Relaxed structures: Pm-3m PrB6(111) on R-3m Ba3P2O8(0001)

1 cell of PrB6(111) on 1 of Ba3P2O8(0001), with [1-10] along [1-210]; the film is strained by −4.7% and −4.7% in the plane and +3.8% along its normal. The learned potential PET-MAD placed the film on the substrate, for up to three pairs of terminations. DFT then relaxed up to 6 Å on each side of the interface, with the rest of the substrate held and the rest of the film rigid, and the same atoms of each slab alone.

The interface (30 B, 9 Ba, 24 O, 6 P and 5 Pr atoms), relaxed in r2SCAN+rVV10:
74
Lattice="5.575 0 0 -2.7875 4.8281 0 0 0 46.08" pbc="T T F"
Ba -2.787 4.827 6.982
O 2.78 0.162 7.409
O 1.535 2.341 7.416
O 4.044 2.331 7.417
P 2.786 1.609 7.952
O 2.785 1.602 9.495
Ba 0.001 3.222 9.453
O -2.787 4.827 9.507
P 0 0 11.047
O 0 1.455 11.569
O -1.528 4.101 11.569
O 1.528 4.101 11.569
Ba 2.787 1.609 12.109
Ba 0 3.219 13.835
O 1.26 0.727 14.375
O 4.315 0.727 14.375
O 2.788 3.373 14.375
P 0 0 14.905
O 0 0 16.439
Ba 2.787 1.609 16.455
O 0 3.219 16.472
P 0 3.219 18.006
O -1.26 2.491 18.536
O 1.26 2.491 18.536
O 0 4.673 18.536
Ba 0 0 19.076
Ba 2.787 1.609 20.802
O -0.018 1.772 21.275
O 1.245 3.959 21.275
O -1.282 3.959 21.393
P 0.004 3.217 21.836
Ba 5.449 0.074 23.438
O 0.107 3.157 23.363
O 3.068 1.449 23.573
P 2.683 1.671 25.049
O 1.35 0.987 25.374
O 2.61 3.169 25.374
O 3.755 1.053 26.018
Ba -0.059 3.255 25.95
B 0.582 0.586 28.277
B 2.577 4.038 28.277
B -1.416 4.042 28.4
Pr 3.397 1.262 28.625
B 0.597 1.899 29.209
B 1.447 3.369 29.208
B -0.263 3.376 29.28
B -0.234 2.358 30.692
B 1.492 2.362 30.664
B 0.635 3.86 30.692
Pr -2.162 4.473 31.154
B 3.417 0.254 31.785
B 2.551 1.749 31.763
B 4.279 1.753 31.785
B 2.544 0.758 33.207
B 4.269 0.763 33.217
B 3.401 2.254 33.207
Pr 0.62 2.868 33.749
B 1.479 0.135 34.298
B 5.34 0.15 34.298
B 3.398 3.487 34.298
B 0.621 0.639 35.736
B -1.315 3.979 35.739
B 2.545 3.986 35.737
Pr 3.409 1.257 36.304
B 0.62 1.887 36.792
B -0.234 3.357 36.796
B 1.465 3.361 36.794
B -0.218 2.381 38.264
B 1.458 2.383 38.261
B 0.618 3.831 38.267
Pr -2.171 4.475 38.69
B 3.408 0.342 39.141
B 2.614 1.714 39.137
B 4.201 1.714 39.145

The strained slab of Pm-3m PrB6(111) alone (30 B and 5 Pr atoms), relaxed in r2SCAN+rVV10:
35
Lattice="5.575 0 0 -2.7875 4.8281 0 0 0 24" pbc="T T F"
B 0.553 0.611 6.521
B -1.434 4.056 6.53
B 2.542 4.055 6.521
Pr 3.346 1.295 7.085
B 0.555 1.921 7.466
B -0.303 3.403 7.479
B 1.409 3.399 7.466
B -0.303 2.406 8.926
B 1.422 2.405 8.925
B 0.562 3.9 8.926
Pr -2.227 4.513 9.404
B 3.35 0.293 10.022
B 2.479 1.794 10.019
B 4.215 1.796 10.021
B 2.485 0.793 11.448
B 4.212 0.799 11.448
B 3.343 2.292 11.448
Pr 0.56 2.905 11.987
B 1.419 0.173 12.537
B 5.28 0.188 12.537
B 3.338 3.525 12.536
B 0.56 0.677 13.975
B -1.375 4.017 13.977
B 2.485 4.023 13.976
Pr 3.349 1.295 14.543
B 0.56 1.924 15.031
B -0.294 3.395 15.034
B 1.405 3.398 15.032
B -0.279 2.419 16.502
B 1.398 2.421 16.5
B 0.558 3.868 16.505
Pr -2.231 4.513 16.928
B 3.348 0.38 17.38
B 2.554 1.751 17.376
B 4.141 1.751 17.383
